Relaxed point defects in KLiSi2Ge4P6 (Pm)

Each is one defect in a periodic cell, named by the atoms that it adds and removes. Nearby atoms may have rearranged, and its site needn't be the most stable one. Unless it was free, the lattice is the bulk crystal's, which may come from another functional.

P in place of one Si atom (Ge16K4Li4P25Si7, charge -2, atomic moments summing to 0.3 μB), loosely relaxed in r2SCAN:
56
Lattice="8.5643 -7.2067 -0.0017 -8.5643 -7.2067 0.0017 7.1597 0 -10.47" pbc="T T T"
P 6.472 -7.213 -10.437
Si 14.152 -7.211 -9.685
Si 5.596 -10.801 -9.642
Si 5.596 -3.622 -9.642
K 1.945 -8.979 -9.354
K 10.453 -9.02 -9.366
K 1.947 -5.446 -9.354
K 10.452 -5.402 -9.365
P 7.695 -10.806 -8.874
P -0.861 -7.211 -8.904
P 7.696 -3.616 -8.873
P 7.788 -7.212 -8.732
P 4.164 -10.82 -7.893
P 12.754 -7.211 -7.921
P 4.164 -3.602 -7.892
P 4.084 -7.213 -7.808
Ge -1.275 -9.009 -7.429
Ge -1.276 -5.412 -7.43
Ge 7.198 -9.045 -7.347
Ge 7.199 -5.377 -7.347
Ge 4.933 -12.622 -6.565
Ge 4.934 -1.799 -6.565
Ge 4.801 -8.991 -6.513
Ge 4.801 -5.433 -6.516
P 0.687 -9.018 -6.132
P 9.25 -9.007 -6.147
P 0.685 -5.406 -6.133
P 9.251 -5.418 -6.148
Si 0.461 -10.834 -4.789
Si 0.455 -7.211 -4.776
Si 9.029 -7.212 -4.784
Si 0.463 -3.59 -4.787
Li 4.58 -10.768 -4.469
Li 4.484 -7.211 -4.478
Li 4.579 -3.656 -4.471
Li -3.977 -7.211 -4.435
P -1.469 -10.847 -3.598
P -1.462 -7.21 -3.563
P 7.101 -7.211 -3.56
P -1.468 -3.576 -3.596
P 2.229 -10.823 -3.425
P 2.196 -7.214 -3.38
P 10.789 -7.209 -3.41
P 2.23 -3.597 -3.423
Ge -0.726 -9.057 -2.246
Ge 7.85 -9.013 -2.23
Ge -0.725 -5.365 -2.243
Ge 7.848 -5.409 -2.23
Ge 1.802 -12.612 -1.903
Ge 1.759 -9.037 -1.9
Ge 1.76 -5.387 -1.902
Ge 1.805 -1.806 -1.902
P 6.375 -9.037 -0.393
P 6.373 -5.386 -0.393
P -2.07 -8.931 -0.307
P -2.069 -5.492 -0.306

P in place of one Ge atom (Ge31K8Li8P49Si16, charge +1), relaxed in r2SCAN:
112
Lattice="0 -14.4134 0 7.1597 -7.2067 -10.47 9.969 -7.2067 10.4667" pbc="T T T"
P 7.664 -21.623 -8.94
P 7.664 -18.011 -8.939
P 7.668 -14.408 -8.918
P 7.668 -10.814 -8.917
Ge 7.265 -19.817 -7.464
Ge 7.271 -16.216 -7.44
Ge 7.279 -12.611 -7.418
Ge 7.272 -9.004 -7.441
Ge 4.919 -16.208 -6.544
Ge 4.922 -12.613 -6.539
Ge 4.921 -9.018 -6.545
Ge 4.934 -5.406 -6.542
P 9.238 -19.818 -6.177
P 9.256 -16.211 -6.155
P 9.257 -9.014 -6.155
P 9.264 -12.613 -6.135
Si 8.995 -21.618 -4.827
Si 8.995 -18.019 -4.825
Si 9.042 -14.418 -4.773
Si 9.042 -10.807 -4.774
Li 4.559 -18.012 -4.426
Li 4.583 -14.408 -4.407
Li 4.582 -10.815 -4.408
Li 4.559 -7.212 -4.427
P 7.107 -17.995 -3.572
P 7.122 -14.412 -3.559
P 7.122 -10.815 -3.56
P 7.107 -7.233 -3.573
P 10.741 -21.559 -3.391
P 10.741 -18.082 -3.388
P 10.814 -14.45 -3.398
P 10.813 -10.776 -3.399
Ge 7.784 -19.821 -2.281
Ge 7.849 -16.202 -2.205
Ge 7.873 -12.612 -2.215
Ge 7.848 -9.024 -2.205
P 10.203 -19.822 -2.127
Ge 10.351 -16.238 -1.854
Ge 1.819 -12.615 -1.892
Ge 10.393 -12.614 -1.883
Ge 1.82 -9.014 -1.891
Ge 10.351 -8.99 -1.856
Ge 1.823 -5.408 -1.889
Ge 1.819 -1.803 -1.89
P 14.896 -23.415 -0.433
P 6.395 -19.817 -0.403
P 14.908 -19.818 -0.433
P 6.329 -16.215 -0.407
P 14.895 -16.219 -0.433
P 6.338 -12.61 -0.42
P 14.894 -12.611 -0.437
P 6.328 -9.006 -0.407
Si 15.502 -25.222 0.817
Si 15.508 -21.619 0.828
Si 15.508 -18.018 0.828
Si 6.945 -14.408 0.844
Si 15.502 -14.415 0.817
Si 6.945 -10.814 0.845
K 11.815 -19.818 0.887
Si 6.975 -18.001 0.852
Si 6.976 -7.222 0.851
K 11.854 -23.44 1.136
K 3.28 -16.218 1.096
K 11.855 -16.198 1.137
K 3.284 -12.611 1.082
K 11.852 -12.612 1.109
K 3.28 -9.005 1.096
K 3.284 -5.405 1.099
P 9.095 -21.623 1.569
P 9.095 -18.012 1.566
P 9.073 -14.411 1.553
P 9.073 -10.81 1.554
P 14.123 -25.225 2.592
P 14.105 -21.61 2.584
P 5.567 -18.021 2.601
P 14.106 -18.029 2.584
P 5.552 -14.413 2.606
P 14.123 -14.414 2.592
P 5.552 -10.811 2.606
P 5.569 -7.204 2.601
Ge 8.698 -12.61 3.05
Ge 8.709 -19.816 3.057
Ge 8.699 -16.207 3.055
Ge 8.699 -9.015 3.057
Ge 6.342 -16.213 3.938
Ge 6.345 -12.612 3.934
Ge 6.342 -9.011 3.939
Ge 6.355 -5.404 3.94
P 10.698 -19.821 4.305
P 10.677 -16.216 4.321
P 10.676 -12.613 4.319
P 10.678 -9.011 4.321
Si 10.456 -21.616 5.68
Si 10.456 -18.025 5.68
Si 10.451 -14.415 5.684
Si 10.45 -10.811 5.684
Li 6.014 -18.019 6.076
Li 6.017 -14.384 6.078
Li 6.016 -10.838 6.08
Li 6.014 -7.203 6.076
P 8.538 -18.019 6.898
P 8.536 -14.415 6.904
P 8.536 -10.813 6.905
P 8.538 -7.208 6.899
P 12.216 -21.623 7.061
P 12.216 -18.02 7.06
P 12.212 -14.416 7.063
P 12.211 -10.813 7.063
Ge 9.277 -19.82 8.241
Ge 9.277 -16.219 8.242
Ge 9.283 -12.615 8.242
Ge 9.276 -9.008 8.243

One K vacancy (Ge32K7Li8P48Si16, charge -1), relaxed in r2SCAN:
111
Lattice="0 -14.4134 0 7.1597 -7.2067 -10.47 9.969 -7.2067 10.4667" pbc="T T T"
P 7.684 -18.002 -8.965
P 7.706 -14.391 -8.951
P 7.696 -10.769 -8.962
P 7.664 -21.592 -8.949
Ge 7.327 -19.79 -7.465
Ge 7.307 -16.2 -7.467
Ge 7.31 -12.577 -7.471
Ge 7.329 -8.982 -7.467
Ge 4.969 -12.589 -6.554
Ge 4.967 -16.189 -6.55
Ge 4.985 -8.987 -6.548
Ge 4.982 -5.379 -6.546
P 9.29 -19.8 -6.169
P 9.267 -16.199 -6.164
P 9.266 -12.583 -6.162
P 9.291 -8.98 -6.169
Si 9.04 -21.597 -4.801
Si 9.041 -18.005 -4.8
Si 9.039 -14.391 -4.803
Si 9.042 -10.775 -4.8
Li 4.613 -17.996 -4.42
Li 4.596 -14.386 -4.429
Li 4.611 -10.784 -4.423
Li 4.617 -7.185 -4.422
P 7.136 -17.99 -3.558
P 7.134 -14.39 -3.559
P 7.136 -10.79 -3.56
P 7.135 -7.183 -3.555
P 10.811 -21.596 -3.422
P 10.813 -17.997 -3.425
P 10.814 -14.389 -3.434
P 10.813 -10.784 -3.424
Ge 7.879 -19.791 -2.217
Ge 7.881 -16.188 -2.214
Ge 7.879 -12.591 -2.215
Ge 7.876 -8.989 -2.218
Ge 10.397 -19.797 -1.904
Ge 10.4 -16.191 -1.913
Ge 1.826 -12.559 -1.88
Ge 10.398 -12.59 -1.912
Ge 1.833 -8.978 -1.916
Ge 10.395 -8.985 -1.905
Ge 1.835 -5.392 -1.917
Ge 1.821 -1.812 -1.886
P 14.912 -23.394 -0.438
P 6.336 -19.789 -0.428
P 14.917 -19.794 -0.435
P 6.348 -16.174 -0.411
P 14.897 -16.194 -0.43
P 6.348 -12.6 -0.412
P 14.898 -12.585 -0.431
P 6.337 -8.992 -0.425
K 3.464 -14.402 0.331
Si 15.519 -25.197 0.826
Si 15.541 -21.597 0.815
Si 6.929 -17.986 0.843
Si 15.529 -17.991 0.826
Si 15.504 -14.39 0.832
Si 6.933 -10.795 0.847
Si 6.929 -7.184 0.828
Si 6.973 -14.387 0.865
K 3.298 -9.235 1.046
K 3.299 -5.159 1.046
K 11.851 -23.393 1.099
K 11.848 -19.793 1.104
K 11.856 -16.191 1.093
K 11.858 -12.58 1.092
P 9.061 -21.594 1.541
P 9.068 -17.993 1.541
P 9.073 -10.781 1.543
P 9.102 -14.389 1.563
P 14.135 -25.201 2.596
P 14.148 -21.597 2.579
P 5.54 -17.954 2.603
P 14.137 -17.991 2.593
P 5.585 -14.387 2.639
P 14.127 -14.39 2.607
P 5.545 -10.824 2.611
P 5.52 -7.185 2.572
Ge 8.672 -19.795 3.035
Ge 8.702 -16.198 3.047
Ge 8.712 -12.579 3.046
Ge 8.677 -8.98 3.036
Ge 6.319 -8.989 3.909
Ge 6.314 -5.376 3.907
Ge 6.364 -16.19 3.95
Ge 6.376 -12.587 3.95
P 10.656 -19.798 4.308
P 10.685 -16.198 4.307
P 10.694 -12.585 4.307
P 10.664 -8.978 4.305
Si 10.456 -21.597 5.683
Si 10.453 -17.995 5.674
Si 10.46 -14.391 5.665
Si 10.455 -10.783 5.669
Li 6 -17.993 6.043
Li 6.005 -10.776 6.048
Li 6.005 -7.171 6.026
Li 6.003 -14.381 6.062
P 8.537 -17.994 6.898
P 8.542 -14.39 6.887
P 8.542 -10.788 6.895
P 8.54 -7.183 6.905
P 12.224 -17.995 7.042
P 12.228 -14.392 7.029
P 12.224 -10.787 7.038
P 12.215 -21.596 7.066
Ge 9.28 -19.792 8.247
Ge 9.285 -16.189 8.231
Ge 9.286 -12.591 8.231
Ge 9.278 -8.989 8.245

One Li vacancy (Ge32K8Li7P48Si16, charge -1), relaxed in r2SCAN:
111
Lattice="0 -14.4134 0 7.1597 -7.2067 -10.47 9.969 -7.2067 10.4667" pbc="T T T"
P 7.669 -21.616 -8.917
P 7.666 -18.015 -8.918
P 7.666 -14.413 -8.918
P 7.67 -10.812 -8.917
Ge 7.281 -19.815 -7.424
Ge 7.279 -16.214 -7.427
Ge 7.281 -12.614 -7.423
Ge 7.275 -9.007 -7.432
Ge 4.926 -16.216 -6.54
Ge 4.925 -12.615 -6.542
Ge 4.924 -9.01 -6.543
Ge 4.926 -5.404 -6.542
P 9.242 -9.009 -6.152
P 9.253 -19.821 -6.141
P 9.251 -16.215 -6.147
P 9.253 -12.61 -6.142
Si 9.035 -21.628 -4.777
Si 9.036 -18.016 -4.779
Si 9.036 -14.414 -4.779
Si 9.036 -10.803 -4.777
Li 4.597 -18.022 -4.4
Li 4.597 -14.408 -4.399
Li 4.596 -10.814 -4.409
Li 4.596 -7.203 -4.409
Li 12.74 -23.415 -3.958
P 7.126 -18.016 -3.55
P 7.126 -14.415 -3.551
P 7.109 -10.823 -3.57
P 7.11 -7.197 -3.569
P 10.81 -21.651 -3.423
P 10.799 -18.018 -3.403
P 10.8 -14.413 -3.404
P 10.811 -10.778 -3.424
Ge 7.875 -19.821 -2.216
Ge 7.862 -16.215 -2.202
Ge 7.877 -12.61 -2.215
Ge 7.819 -9.01 -2.233
Ge 10.4 -19.847 -1.908
Ge 10.38 -16.216 -1.885
Ge 1.829 -12.612 -1.894
Ge 10.405 -12.585 -1.91
Ge 1.862 -9.009 -1.892
Ge 10.308 -9.01 -1.881
Ge 1.827 -5.411 -1.894
Ge 1.835 -1.806 -1.887
P 14.927 -23.421 -0.448
P 14.909 -19.82 -0.434
P 6.329 -16.213 -0.401
P 14.91 -16.215 -0.427
P 6.342 -12.613 -0.422
P 14.909 -12.609 -0.434
P 6.32 -9.006 -0.421
P 6.341 -5.4 -0.42
Si 15.511 -25.222 0.822
Si 15.511 -21.623 0.822
Si 15.514 -18.021 0.826
Si 15.514 -14.409 0.825
Si 6.937 -10.808 0.834
Si 6.937 -7.207 0.835
Si 6.931 -18.02 0.863
Si 6.932 -14.408 0.862
K 11.828 -23.424 1.087
K 11.822 -19.817 1.106
K 3.296 -16.214 1.122
K 11.821 -16.217 1.115
K 3.293 -12.612 1.1
K 11.822 -12.616 1.106
K 3.289 -9.008 1.105
K 3.293 -5.404 1.099
P 9.063 -21.617 1.56
P 9.055 -18.015 1.579
P 9.055 -14.414 1.581
P 9.063 -10.81 1.559
P 14.118 -25.223 2.586
P 14.118 -21.623 2.586
P 5.549 -18.03 2.628
P 14.117 -18.021 2.586
P 5.55 -14.401 2.627
P 14.117 -14.413 2.586
P 5.547 -10.809 2.581
P 5.547 -7.209 2.582
Ge 8.664 -9.008 3.048
Ge 8.653 -19.822 3.068
Ge 8.659 -16.215 3.078
Ge 8.652 -12.606 3.067
Ge 6.302 -9.009 3.933
Ge 6.295 -16.215 3.974
Ge 6.293 -12.596 3.99
Ge 6.293 -5.421 3.99
P 10.655 -19.82 4.32
P 10.665 -16.216 4.317
P 10.654 -12.612 4.319
P 10.654 -9.01 4.315
Si 10.452 -21.621 5.683
Si 10.455 -18.015 5.691
Si 10.454 -14.418 5.691
Si 10.452 -10.811 5.683
Li 5.998 -10.861 6.085
Li 5.999 -7.155 6.084
P 8.531 -18.006 6.884
P 8.53 -14.43 6.884
P 8.54 -10.812 6.908
P 8.54 -7.208 6.909
P 12.221 -21.625 7.06
P 12.235 -18.02 7.057
P 12.235 -14.412 7.055
P 12.221 -10.811 7.059
Ge 9.282 -19.799 8.228
Ge 9.318 -16.218 8.222
Ge 9.28 -12.635 8.227
Ge 9.289 -9.01 8.246
